Relaxed structures from a DFT study of the fcc Cu(111) / CsCl-type ScAl(110) junction

They can include metastable forms and reference structures, such as a clean host or a free molecule. Learned potentials proposed many of the starting structures, and made any amorphous part.

The stack (Al35Cu100Sc35), relaxed in r2SCAN under constraints:
170
Lattice="10.1123 0 0 -1.1938 11.0349 0 0 0 34" pbc="T T F"
Cu -0.034 1.522 6.5
Cu 2.494 1.522 6.5
Cu 5.022 1.522 6.5
Cu 7.55 1.522 6.5
Cu 1.244 3.729 6.5
Cu 3.772 3.729 6.5
Cu 6.3 3.729 6.5
Cu 8.828 3.729 6.5
Cu -0.006 5.936 6.5
Cu 2.522 5.936 6.5
Cu 5.05 5.936 6.5
Cu 7.578 5.936 6.5
Cu 1.272 8.143 6.5
Cu 3.8 8.143 6.5
Cu 6.328 8.143 6.5
Cu 8.856 8.143 6.5
Cu 0.022 10.35 6.5
Cu 2.55 10.35 6.5
Cu 5.078 10.35 6.5
Cu 7.606 10.35 6.5
Cu 1.234 0.776 8.559
Cu 3.762 0.776 8.559
Cu 6.29 0.776 8.559
Cu 8.818 0.776 8.559
Cu -0.016 2.983 8.559
Cu 2.512 2.983 8.559
Cu 5.04 2.983 8.559
Cu 7.568 2.983 8.559
Cu 1.262 5.19 8.559
Cu 3.79 5.19 8.559
Cu 6.318 5.19 8.559
Cu 8.846 5.19 8.559
Cu 0.012 7.397 8.559
Cu 2.54 7.397 8.559
Cu 5.068 7.397 8.559
Cu 7.596 7.397 8.559
Cu 1.29 9.604 8.559
Cu 3.818 9.604 8.559
Cu 6.346 9.604 8.559
Cu 8.874 9.604 8.559
Cu 2.536 0.024 10.579
Cu 5.057 0.03 10.619
Cu 7.556 0.044 10.623
Cu 10.09 0.032 10.605
Cu 1.275 2.226 10.613
Cu 3.812 2.228 10.61
Cu 6.328 2.242 10.624
Cu 8.854 2.239 10.617
Cu 0.016 4.429 10.597
Cu 2.549 4.414 10.571
Cu 5.077 4.446 10.631
Cu 7.589 4.449 10.646
Cu 1.28 6.634 10.578
Cu 3.827 6.646 10.596
Cu 8.846 6.643 10.606
Cu 6.34 6.662 10.642
Cu 0.025 8.844 10.566
Cu 2.574 8.853 10.601
Cu 5.095 8.871 10.645
Cu 7.598 8.857 10.607
Cu 2.545 5.847 12.557
Cu -0.017 5.909 12.617
Cu 1.283 8.09 12.585
Cu 8.848 8.123 12.62
Cu 0.116 10.31 12.558
Cu 7.612 10.338 12.636
Cu 0.05 1.498 12.681
Cu 2.585 1.463 12.65
Cu 5.091 1.475 12.691
Cu 7.621 1.518 12.699
Cu 1.297 3.695 12.657
Cu 3.806 3.672 12.664
Cu 6.334 3.68 12.722
Cu 8.89 3.723 12.673
Cu 5.08 5.894 12.71
Cu 3.847 8.084 12.661
Cu 2.636 10.297 12.663
Cu 7.568 5.926 12.754
Cu 6.332 8.136 12.752
Cu 5.121 10.343 12.766
Cu 2.522 7.238 14.53
Cu 8.977 9.675 14.531
Cu 1.411 0.626 14.68
Cu 8.989 0.786 14.734
Cu 3.696 5.096 14.708
Cu 1.193 5.23 14.662
Cu -0.017 7.452 14.656
Cu 1.412 9.454 14.658
Cu 3.893 0.617 14.783
Cu 2.491 2.872 14.754
Cu 4.968 2.892 14.765
Cu 0.091 2.992 14.767
Cu 7.726 3.009 14.764
Cu 8.835 5.259 14.804
Cu 7.617 7.511 14.847
Cu 3.903 9.404 14.828
Cu 6.409 0.867 14.861
Cu 6.292 5.035 14.862
Cu 5.083 7.231 14.873
Cu 6.431 9.699 14.884
Al 7.994 0.47 16.909
Al 3.527 2.017 16.865
Al 9.176 3.843 16.877
Al 4.711 5.401 16.885
Al 0.11 6.583 16.866
Al 5.759 8.45 16.92
Al 1.288 10.316 16.872
Sc 0.62 1.457 17.025
Sc 1.981 4.411 17.016
Sc 2.868 7.755 16.981
Sc 8.642 9.15 16.986
Sc 6.354 2.93 17.053
Sc 7.407 6.101 17.115
Sc 4.104 10.797 17.104
Sc 4.117 3.711 19.345
Sc 0.7 8.449 19.293
Sc 3 0.587 19.383
Sc 8.596 2.154 19.355
Sc -0.403 5.282 19.385
Al 2.398 6.086 19.409
Sc 5.188 6.889 19.385
Sc 6.324 10.007 19.391
Al -0.999 10.813 19.411
Al 5.81 1.349 19.487
Al 1.299 2.937 19.465
Al 6.898 4.515 19.492
Al 8.017 7.662 19.475
Al 3.493 9.239 19.472
Al 8.062 0.573 21.786
Sc 0.764 1.337 21.817
Al 3.566 2.155 21.789
Sc 6.369 2.927 21.845
Al 9.174 3.703 21.791
Sc 1.862 4.52 21.818
Al 4.678 5.279 21.783
Sc 7.48 6.083 21.835
Al 0.162 6.897 21.767
Sc 2.969 7.64 21.826
Al 5.773 8.444 21.802
Sc 8.576 9.25 21.827
Al 1.27 9.993 21.765
Sc 4.062 10.807 21.834
Sc 3.017 0.562 24.212
Al 5.821 1.35 24.212
Sc 8.625 2.138 24.212
Al 1.317 2.927 24.212
Sc 4.12 3.715 24.212
Al 6.924 4.503 24.212
Sc -0.384 5.291 24.212
Al 2.42 6.079 24.212
Sc 5.224 6.868 24.212
Al 8.028 7.656 24.212
Sc 0.72 8.444 24.212
Al 3.524 9.232 24.212
Sc 6.328 10.02 24.212
Al -0.981 10.809 24.212
Al 8.073 0.562 26.604
Sc 0.765 1.35 26.604
Al 3.569 2.138 26.604
Sc 6.373 2.927 26.604
Al 9.177 3.715 26.604
Sc 1.868 4.503 26.604
Al 4.672 5.291 26.604
Sc 7.476 6.079 26.604
Al 0.168 6.868 26.604
Sc 2.972 7.656 26.604
Al 5.776 8.444 26.604
Sc 8.58 9.232 26.604
Al 1.271 10.02 26.604
Sc 4.075 10.809 26.604

The stack (Al35Cu100Sc35), relaxed in r2SCAN under constraints:
170
Lattice="10.1123 0 0 -1.1938 11.0349 0 0 0 34" pbc="T T F"
Cu -0.034 1.522 6.5
Cu 2.494 1.522 6.5
Cu 5.022 1.522 6.5
Cu 7.55 1.522 6.5
Cu 1.244 3.729 6.5
Cu 3.772 3.729 6.5
Cu 6.3 3.729 6.5
Cu 8.828 3.729 6.5
Cu -0.006 5.936 6.5
Cu 2.522 5.936 6.5
Cu 5.05 5.936 6.5
Cu 7.578 5.936 6.5
Cu 1.272 8.143 6.5
Cu 3.8 8.143 6.5
Cu 6.328 8.143 6.5
Cu 8.856 8.143 6.5
Cu 0.022 10.35 6.5
Cu 2.55 10.35 6.5
Cu 5.078 10.35 6.5
Cu 7.606 10.35 6.5
Cu 1.234 0.776 8.559
Cu 3.762 0.776 8.559
Cu 6.29 0.776 8.559
Cu 8.818 0.776 8.559
Cu -0.016 2.983 8.559
Cu 2.512 2.983 8.559
Cu 5.04 2.983 8.559
Cu 7.568 2.983 8.559
Cu 1.262 5.19 8.559
Cu 3.79 5.19 8.559
Cu 6.318 5.19 8.559
Cu 8.846 5.19 8.559
Cu 0.012 7.397 8.559
Cu 2.54 7.397 8.559
Cu 5.068 7.397 8.559
Cu 7.596 7.397 8.559
Cu 1.29 9.604 8.559
Cu 3.818 9.604 8.559
Cu 6.346 9.604 8.559
Cu 8.874 9.604 8.559
Cu 2.491 0.021 10.582
Cu 5.051 0.025 10.584
Cu 7.565 0.039 10.642
Cu 10.058 0.039 10.612
Cu 1.256 2.233 10.592
Cu 3.802 2.229 10.599
Cu 6.335 2.243 10.627
Cu 8.837 2.241 10.624
Cu 0.009 4.449 10.629
Cu 2.56 4.431 10.585
Cu 5.09 4.429 10.593
Cu 7.603 4.454 10.635
Cu 1.281 6.636 10.608
Cu 3.826 6.634 10.589
Cu 6.358 6.654 10.614
Cu 8.875 6.661 10.633
Cu 2.557 8.831 10.556
Cu 0.014 8.851 10.597
Cu 5.1 8.857 10.618
Cu 7.609 8.87 10.659
Cu 2.586 10.277 12.532
Cu 2.552 1.479 12.614
Cu 5.11 1.471 12.641
Cu 1.341 3.712 12.615
Cu 3.865 3.68 12.649
Cu 2.566 5.89 12.631
Cu 5.096 5.864 12.62
Cu 1.263 8.119 12.616
Cu 3.802 8.083 12.605
Cu -0.022 10.339 12.607
Cu 0.004 1.52 12.67
Cu 7.596 1.501 12.746
Cu 6.358 3.699 12.726
Cu 8.869 3.698 12.696
Cu 0.028 5.927 12.725
Cu 7.63 5.916 12.712
Cu 6.342 8.081 12.718
Cu 8.862 8.14 12.729
Cu 5.113 10.302 12.694
Cu 7.593 10.342 12.785
Cu 1.261 9.679 14.539
Cu 3.881 0.607 14.552
Cu 1.348 0.822 14.682
Cu 2.692 2.885 14.687
Cu 0.182 3.051 14.666
Cu 3.801 5.104 14.714
Cu 1.346 5.174 14.744
Cu 4.931 7.249 14.65
Cu 2.435 7.392 14.67
Cu 3.767 9.465 14.658
Cu 6.4 0.611 14.841
Cu 5.123 2.811 14.81
Cu 8.93 5.125 14.796
Cu 6.306 5.188 14.78
Cu 0.016 7.479 14.834
Cu 8.945 0.899 14.874
Cu 7.611 2.994 14.861
Cu 7.633 7.324 14.853
Cu 6.293 9.404 14.875
Cu 8.867 9.691 14.865
Al 2.014 3.767 16.832
Al 3.085 6.498 16.815
Al 0.824 0.203 16.917
Al 6.485 1.958 16.922
Al 7.61 5.141 16.886
Al 8.736 8.322 16.931
Al 4.29 10.086 16.893
Sc 3.587 1.31 16.974
Sc 5.868 7.536 17.042
Sc 1.523 8.972 16.966
Sc 9.349 2.741 17.052
Sc 4.894 4.308 17.062
Sc 0.214 5.969 17.081
Sc 7.014 10.66 17.123
Sc 1.447 1.997 19.321
Sc 3.652 8.284 19.308
Sc 5.941 0.431 19.396
Sc 7.074 3.558 19.378
Sc 2.548 5.145 19.358
Sc 8.136 6.725 19.381
Sc -0.852 9.851 19.405
Al 1.948 10.653 19.384
Al 8.764 1.197 19.495
Al 4.249 2.78 19.459
Al -0.253 4.357 19.473
Al 5.351 5.922 19.466
Al 0.851 7.515 19.46
Al 6.443 9.086 19.491
Al 0.876 0.44 21.779
Sc 3.688 1.186 21.814
Al 6.494 2 21.8
Sc 9.296 2.789 21.844
Al 1.987 3.555 21.771
Sc 4.784 4.357 21.829
Al 7.597 5.144 21.795
Sc 0.297 5.936 21.828
Al 3.093 6.739 21.769
Sc 5.896 7.5 21.841
Al 8.697 8.29 21.805
Sc 1.392 9.104 21.819
Al 4.202 9.848 21.773
Sc 6.998 10.662 21.841
Sc 5.938 0.417 24.214
Al 8.742 1.205 24.214
Sc 1.434 1.993 24.214
Al 4.238 2.782 24.214
Sc 7.042 3.57 24.214
Al -0.266 4.358 24.214
Sc 2.537 5.146 24.214
Al 5.341 5.934 24.214
Sc 8.145 6.723 24.214
Al 0.837 7.511 24.214
Sc 3.641 8.299 24.214
Al 6.445 9.087 24.214
Sc -0.863 9.876 24.214
Al 1.941 10.664 24.214
Al 0.882 0.417 26.606
Sc 3.686 1.205 26.606
Al 6.49 1.993 26.606
Sc 9.294 2.782 26.606
Al 1.986 3.57 26.606
Sc 4.79 4.358 26.606
Al 7.594 5.146 26.606
Sc 0.285 5.934 26.606
Al 3.089 6.723 26.606
Sc 5.893 7.511 26.606
Al 8.697 8.299 26.606
Sc 1.389 9.087 26.606
Al 4.193 9.876 26.606
Sc 6.997 10.664 26.606

The stack (Al35Cu100Sc35), relaxed in r2SCAN under constraints:
170
Lattice="10.1123 0 0 -1.1938 11.0349 0 0 0 34" pbc="T T F"
Cu -0.034 1.522 6.5
Cu 2.494 1.522 6.5
Cu 5.022 1.522 6.5
Cu 7.55 1.522 6.5
Cu 1.244 3.729 6.5
Cu 3.772 3.729 6.5
Cu 6.3 3.729 6.5
Cu 8.828 3.729 6.5
Cu -0.006 5.936 6.5
Cu 2.522 5.936 6.5
Cu 5.05 5.936 6.5
Cu 7.578 5.936 6.5
Cu 1.272 8.143 6.5
Cu 3.8 8.143 6.5
Cu 6.328 8.143 6.5
Cu 8.856 8.143 6.5
Cu 0.022 10.35 6.5
Cu 2.55 10.35 6.5
Cu 5.078 10.35 6.5
Cu 7.606 10.35 6.5
Cu 1.234 0.776 8.559
Cu 3.762 0.776 8.559
Cu 6.29 0.776 8.559
Cu 8.818 0.776 8.559
Cu -0.016 2.983 8.559
Cu 2.512 2.983 8.559
Cu 5.04 2.983 8.559
Cu 7.568 2.983 8.559
Cu 1.262 5.19 8.559
Cu 3.79 5.19 8.559
Cu 6.318 5.19 8.559
Cu 8.846 5.19 8.559
Cu 0.012 7.397 8.559
Cu 2.54 7.397 8.559
Cu 5.068 7.397 8.559
Cu 7.596 7.397 8.559
Cu 1.29 9.604 8.559
Cu 3.818 9.604 8.559
Cu 6.346 9.604 8.559
Cu 8.874 9.604 8.559
Cu 5.004 0.032 10.584
Cu 7.564 0.017 10.562
Cu 10.095 0.038 10.624
Cu 1.263 2.245 10.63
Cu 6.314 2.239 10.593
Cu 8.87 2.247 10.591
Cu 3.762 2.254 10.602
Cu 5.077 4.446 10.599
Cu 7.617 4.441 10.603
Cu 0.028 4.452 10.627
Cu 2.54 4.458 10.629
Cu 6.359 6.638 10.59
Cu 8.89 6.643 10.588
Cu 1.298 6.665 10.634
Cu 3.811 6.658 10.638
Cu 5.076 8.841 10.58
Cu 0.041 8.868 10.624
Cu 2.559 8.872 10.627
Cu 7.625 8.852 10.596
Cu 2.488 0.048 10.655
Cu 5.004 1.52 12.59
Cu 7.646 1.483 12.551
Cu 6.398 3.705 12.645
Cu 5.122 5.925 12.643
Cu 7.65 5.903 12.646
Cu 6.33 8.109 12.608
Cu 8.88 8.078 12.625
Cu 5.063 10.315 12.55
Cu 7.62 10.304 12.635
Cu 0.022 1.491 12.709
Cu 1.3 3.707 12.705
Cu 3.846 3.737 12.662
Cu 8.911 3.695 12.69
Cu 0.041 5.911 12.693
Cu 2.567 5.917 12.73
Cu 1.309 8.133 12.711
Cu 3.798 8.157 12.717
Cu 0.021 10.307 12.739
Cu 2.53 10.365 12.715
Cu 2.512 1.541 12.759
Cu 6.345 0.793 14.426
Cu 6.231 9.62 14.614
Cu 8.881 0.603 14.745
Cu 7.723 2.789 14.704
Cu 5.247 2.975 14.672
Cu 3.98 5.219 14.738
Cu 6.437 5.158 14.715
Cu 0 7.356 14.746
Cu 5.04 7.442 14.742
Cu 7.5 7.366 14.678
Cu 8.773 9.408 14.711
Cu 0.103 2.894 14.829
Cu 2.672 3.15 14.824
Cu 8.855 5.121 14.808
Cu 1.257 5.162 14.783
Cu 3.791 9.773 14.79
Cu 1.286 0.692 14.858
Cu 3.823 0.938 14.851
Cu 2.573 7.351 14.857
Cu 1.28 9.557 14.863
Al 5.64 6.22 16.839
Sc 6.25 0.591 16.928
Al 9.059 1.67 16.894
Al 4.429 3.029 16.894
Al -0.021 4.425 16.894
Al 1.157 7.888 16.896
Al 6.764 9.086 16.852
Al 2.187 10.757 16.913
Sc 7.233 3.864 17.029
Sc 8.565 6.846 17.03
Sc 1.762 2.15 17.1
Sc 2.741 5.426 17.056
Sc 3.923 8.496 17.087
Sc -0.667 10.195 17.06
Sc 5.049 4.602 19.345
Sc 7.249 10.893 19.306
Sc 3.971 1.407 19.352
Al 6.757 2.215 19.409
Sc 9.567 3.015 19.402
Sc 0.566 6.153 19.359
Sc 6.169 7.716 19.355
Al 8.96 8.52 19.433
Sc 1.639 9.317 19.404
Al 4.467 10.095 19.447
Al 1.144 0.643 19.504
Al 2.265 3.779 19.467
Al 7.869 5.364 19.468
Al 3.357 6.959 19.494
Sc 6.182 0.653 21.822
Al 8.989 1.405 21.775
Sc 1.67 2.231 21.839
Al 4.473 3.01 21.769
Sc 7.282 3.783 21.817
Al -0.03 4.604 21.795
Sc 2.782 5.367 21.837
Al 5.58 6.16 21.782
Sc 8.382 6.96 21.825
Al 1.085 7.722 21.794
Sc 3.889 8.54 21.832
Al 6.686 9.331 21.762
Sc -0.62 10.084 21.832
Al 2.176 10.908 21.794
Al 1.119 0.643 24.212
Sc 3.923 1.431 24.212
Al 6.727 2.22 24.212
Sc 9.531 3.008 24.212
Al 2.223 3.796 24.212
Sc 5.027 4.584 24.212
Al 7.831 5.373 24.212
Sc 0.522 6.161 24.212
Al 3.326 6.949 24.212
Sc 6.13 7.737 24.212
Al 8.934 8.525 24.212
Sc 1.626 9.314 24.212
Al 4.43 10.102 24.212
Sc 7.234 10.89 24.212
Sc 6.175 0.643 26.604
Al 8.979 1.431 26.604
Sc 1.671 2.22 26.604
Al 4.475 3.008 26.604
Sc 7.279 3.796 26.604
Al -0.03 4.584 26.604
Sc 2.774 5.373 26.604
Al 5.578 6.161 26.604
Sc 8.382 6.949 26.604
Al 1.074 7.737 26.604
Sc 3.878 8.525 26.604
Al 6.682 9.314 26.604
Sc -0.626 10.102 26.604
Al 2.177 10.89 26.604

The stack (Al35Cu99Sc35), relaxed in r2SCAN under constraints:
169
Lattice="10.1123 0 0 -1.1938 11.0349 0 0 0 34" pbc="T T F"
Cu -0.034 1.522 6.5
Cu 2.494 1.522 6.5
Cu 5.022 1.522 6.5
Cu 7.55 1.522 6.5
Cu 1.244 3.729 6.5
Cu 3.772 3.729 6.5
Cu 6.3 3.729 6.5
Cu 8.828 3.729 6.5
Cu -0.006 5.936 6.5
Cu 2.522 5.936 6.5
Cu 5.05 5.936 6.5
Cu 7.578 5.936 6.5
Cu 1.272 8.143 6.5
Cu 3.8 8.143 6.5
Cu 6.328 8.143 6.5
Cu 8.856 8.143 6.5
Cu 0.022 10.35 6.5
Cu 2.55 10.35 6.5
Cu 5.078 10.35 6.5
Cu 7.606 10.35 6.5
Cu 1.234 0.776 8.559
Cu 3.762 0.776 8.559
Cu 6.29 0.776 8.559
Cu 8.818 0.776 8.559
Cu -0.016 2.983 8.559
Cu 2.512 2.983 8.559
Cu 5.04 2.983 8.559
Cu 7.568 2.983 8.559
Cu 1.262 5.19 8.559
Cu 3.79 5.19 8.559
Cu 6.318 5.19 8.559
Cu 8.846 5.19 8.559
Cu 0.012 7.397 8.559
Cu 2.54 7.397 8.559
Cu 5.068 7.397 8.559
Cu 7.596 7.397 8.559
Cu 1.29 9.604 8.559
Cu 3.818 9.604 8.559
Cu 6.346 9.604 8.559
Cu 8.874 9.604 8.559
Cu 2.527 0.021 10.579
Cu 5.059 0.022 10.587
Cu 7.579 0.034 10.623
Cu 10.094 0.035 10.622
Cu 1.246 2.235 10.583
Cu 3.795 2.234 10.596
Cu 6.316 2.242 10.625
Cu 8.834 2.245 10.609
Cu -0.017 4.439 10.597
Cu 2.532 4.432 10.59
Cu 5.062 4.447 10.626
Cu 7.564 4.454 10.635
Cu 1.284 6.631 10.616
Cu 3.808 6.641 10.63
Cu 6.334 6.649 10.622
Cu 8.861 6.645 10.609
Cu 2.588 8.85 10.59
Cu 0.054 8.851 10.582
Cu 5.104 8.855 10.623
Cu 7.625 8.857 10.62
Cu 2.498 1.489 12.593
Cu 5.045 1.452 12.637
Cu 1.228 3.72 12.608
Cu 1.379 8.092 12.621
Cu 8.954 8.121 12.626
Cu 0.105 10.322 12.61
Cu 2.625 10.301 12.62
Cu -0.028 1.539 12.678
Cu 7.592 1.511 12.687
Cu 3.784 3.671 12.652
Cu 6.283 3.686 12.741
Cu 8.792 3.735 12.671
Cu 2.54 5.831 12.684
Cu 0.021 5.871 12.669
Cu 5.07 5.899 12.712
Cu 7.59 5.945 12.712
Cu 3.868 8.098 12.696
Cu 6.377 8.108 12.685
Cu 5.134 10.319 12.679
Cu 7.665 10.323 12.702
Cu 3.654 0.696 14.646
Cu 2.37 2.977 14.601
Cu 0.249 7.32 14.618
Cu 1.203 0.775 14.679
Cu 6.331 0.753 14.728
Cu -0.058 3.171 14.697
Cu 2.689 7.173 14.709
Cu 1.415 9.522 14.675
Cu -1.037 9.602 14.687
Cu 6.381 9.575 14.748
Cu 8.866 0.748 14.808
Cu 4.928 2.755 14.763
Cu 7.559 2.984 14.837
Cu 3.856 4.982 14.765
Cu 6.363 5.16 14.818
Cu 8.866 5.335 14.776
Cu 5.18 7.338 14.828
Cu 7.78 7.561 14.752
Cu 3.856 9.573 14.792
Sc 1.304 5.163 16.253
Al 3.062 2.734 16.835
Al -0.466 7.595 16.837
Al 0.692 10.665 16.794
Al 7.543 1.36 16.866
Al 8.623 4.195 16.879
Al 4.088 6.132 16.873
Al 5.156 8.959 16.868
Sc 4.792 0.375 16.978
Sc 0.245 1.95 16.977
Sc 5.76 3.679 17.044
Sc 6.943 6.651 17.044
Sc 2.35 8.371 16.99
Sc 7.904 9.942 16.997
Al 0.772 3.696 19.188
Al 1.795 6.632 19.193
Sc 2.427 1.234 19.291
Sc 3.541 4.385 19.265
Sc 9.14 5.948 19.268
Sc 0.14 9.097 19.298
Sc 5.745 10.684 19.303
Al 9.742 0.424 19.4
Al 5.244 2.017 19.394
Sc 8.063 2.808 19.354
Sc 4.615 7.525 19.356
Al 7.434 8.31 19.404
Al 2.942 9.915 19.4
Al 6.342 5.169 19.472
Al 7.495 1.209 21.728
Sc 0.192 2.068 21.699
Al 3 2.819 21.707
Al 8.568 4.427 21.726
Sc 1.274 5.169 21.689
Al 4.09 5.914 21.727
Al -0.452 7.519 21.709
Sc 2.358 8.274 21.698
Al 5.167 9.133 21.728
Al 0.678 10.69 21.709
Sc 4.672 0.444 21.763
Sc 5.796 3.569 21.772
Sc 6.864 6.771 21.777
Sc 7.992 9.899 21.762
Al 9.728 0.443 24.135
Sc 2.42 1.231 24.135
Al 5.224 2.019 24.135
Sc 8.028 2.808 24.135
Al 0.72 3.596 24.135
Sc 3.523 4.384 24.135
Al 6.327 5.172 24.135
Sc 9.131 5.96 24.135
Al 1.823 6.749 24.135
Sc 4.627 7.537 24.135
Al 7.431 8.325 24.135
Sc 0.123 9.113 24.135
Al 2.927 9.901 24.135
Sc 5.731 10.69 24.135
Sc 4.672 0.443 26.526
Al 7.476 1.231 26.526
Sc 0.168 2.019 26.526
Al 2.972 2.808 26.526
Sc 5.776 3.596 26.526
Al 8.58 4.384 26.526
Sc 1.271 5.172 26.526
Al 4.075 5.96 26.526
Sc 6.879 6.749 26.526
Al -0.429 7.537 26.526
Sc 2.375 8.325 26.526
Al 5.179 9.113 26.526
Sc 7.983 9.901 26.526
Al 0.674 10.69 26.526

The stack (Al35Cu98Sc35), relaxed in r2SCAN under constraints:
168
Lattice="10.1123 0 0 -1.1938 11.0349 0 0 0 34" pbc="T T F"
Cu -0.034 1.522 6.5
Cu 2.494 1.522 6.5
Cu 5.022 1.522 6.5
Cu 7.55 1.522 6.5
Cu 1.244 3.729 6.5
Cu 3.772 3.729 6.5
Cu 6.3 3.729 6.5
Cu 8.828 3.729 6.5
Cu -0.006 5.936 6.5
Cu 2.522 5.936 6.5
Cu 5.05 5.936 6.5
Cu 7.578 5.936 6.5
Cu 1.272 8.143 6.5
Cu 3.8 8.143 6.5
Cu 6.328 8.143 6.5
Cu 8.856 8.143 6.5
Cu 0.022 10.35 6.5
Cu 2.55 10.35 6.5
Cu 5.078 10.35 6.5
Cu 7.606 10.35 6.5
Cu 1.234 0.776 8.559
Cu 3.762 0.776 8.559
Cu 6.29 0.776 8.559
Cu 8.818 0.776 8.559
Cu -0.016 2.983 8.559
Cu 2.512 2.983 8.559
Cu 5.04 2.983 8.559
Cu 7.568 2.983 8.559
Cu 1.262 5.19 8.559
Cu 3.79 5.19 8.559
Cu 6.318 5.19 8.559
Cu 8.846 5.19 8.559
Cu 0.012 7.397 8.559
Cu 2.54 7.397 8.559
Cu 5.068 7.397 8.559
Cu 7.596 7.397 8.559
Cu 1.29 9.604 8.559
Cu 3.818 9.604 8.559
Cu 6.346 9.604 8.559
Cu 8.874 9.604 8.559
Cu 2.51 0.032 10.617
Cu 5.037 0.036 10.616
Cu 7.562 0.022 10.619
Cu 10.09 0.02 10.613
Cu 1.266 2.229 10.613
Cu 3.783 2.241 10.62
Cu 6.315 2.237 10.618
Cu 8.848 2.226 10.588
Cu 0.013 4.424 10.601
Cu 2.541 4.434 10.6
Cu 5.075 4.447 10.609
Cu 7.598 4.446 10.625
Cu 1.293 6.64 10.596
Cu 3.812 6.653 10.619
Cu 6.35 6.658 10.596
Cu 8.877 6.652 10.588
Cu 0.041 8.847 10.574
Cu 2.572 8.865 10.619
Cu 5.076 8.865 10.625
Cu 7.615 8.861 10.602
Cu 7.608 1.509 12.643
Cu 0.021 5.866 12.625
Cu 5.115 5.938 12.642
Cu 1.295 8.081 12.626
Cu 8.885 8.138 12.621
Cu 6.338 8.154 12.646
Cu 0.048 10.259 12.623
Cu 0.015 1.465 12.654
Cu 2.535 1.491 12.71
Cu 5.031 1.517 12.67
Cu 8.873 3.645 12.656
Cu 1.288 3.676 12.676
Cu 3.81 3.733 12.665
Cu 6.374 3.697 12.696
Cu 2.542 5.872 12.653
Cu 7.645 5.948 12.661
Cu 3.805 8.107 12.721
Cu 2.587 10.342 12.69
Cu 7.646 10.299 12.708
Cu 5.088 10.354 12.705
Cu 1.244 0.554 14.645
Cu -0.081 7.318 14.625
Cu 8.858 0.775 14.679
Cu 6.35 0.97 14.665
Cu 0.063 2.851 14.744
Cu 5.058 3.069 14.686
Cu 8.869 5.002 14.671
Cu 6.445 5.233 14.664
Cu 3.899 5.288 14.722
Cu 2.46 7.256 14.734
Cu 7.615 7.594 14.673
Cu 1.312 9.466 14.652
Cu 2.579 2.99 14.803
Cu 1.234 5.107 14.754
Cu 5.148 7.445 14.785
Cu 3.799 9.559 14.815
Cu 6.325 9.73 14.784
Cu 3.798 0.759 14.899
Sc 7.338 3.096 16.209
Sc -0.969 9.452 16.198
Al 5.444 5.422 16.833
Al 0.877 7.092 16.812
Sc 1.488 1.668 16.94
Al 4.379 2.32 16.876
Al -0.134 4.095 16.86
Sc 8.204 6.284 16.868
Al 6.475 8.505 16.893
Al 1.924 10.256 16.853
Al 8.786 0.719 17.038
Sc 2.664 4.727 17.019
Sc 3.657 7.832 17.022
Sc 4.78 10.9 16.959
Al 6.583 1.69 19.082
Al 7.591 4.569 19.078
Al 8.743 8.016 19.079
Al -0.364 10.892 19.073
Sc 3.714 0.775 19.294
Sc 9.384 2.36 19.292
Sc 4.815 3.93 19.283
Sc 0.275 5.556 19.301
Sc 5.957 7.022 19.307
Sc 1.41 8.655 19.256
Sc 6.95 10.217 19.328
Al 2.026 3.189 19.382
Al 3.111 6.296 19.433
Al 4.193 9.392 19.395
Sc 5.973 0.059 21.636
Sc 1.464 1.481 21.629
Sc 7.073 3.148 21.615
Sc 8.181 6.287 21.564
Sc -0.833 9.431 21.614
Al 8.776 0.778 21.691
Al 4.24 2.381 21.687
Al -0.217 3.903 21.691
Sc 2.55 4.712 21.739
Al 5.354 5.489 21.702
Al 0.891 7.093 21.69
Sc 3.69 7.863 21.743
Al 6.457 8.663 21.704
Al 2.002 10.189 21.678
Sc 3.718 0.77 24.076
Al 6.522 1.559 24.076
Sc 9.326 2.347 24.076
Al 2.018 3.135 24.076
Sc 4.822 3.923 24.076
Al 7.626 4.712 24.076
Sc 0.318 5.5 24.076
Al 3.121 6.288 24.076
Sc 5.925 7.076 24.076
Al 8.729 7.864 24.076
Sc 1.421 8.653 24.076
Al 4.225 9.441 24.076
Sc 7.029 10.229 24.076
Al -0.279 11.017 24.076
Al 8.774 0.77 26.467
Sc 1.466 1.559 26.467
Al 4.27 2.347 26.467
Sc 7.074 3.135 26.467
Al -0.234 3.923 26.467
Sc 2.57 4.712 26.467
Al 5.374 5.5 26.467
Sc 8.178 6.288 26.467
Al 0.869 7.076 26.467
Sc 3.673 7.864 26.467
Al 6.477 8.653 26.467
Sc -0.831 9.441 26.467
Al 1.973 10.229 26.467
Sc 4.777 11.017 26.467
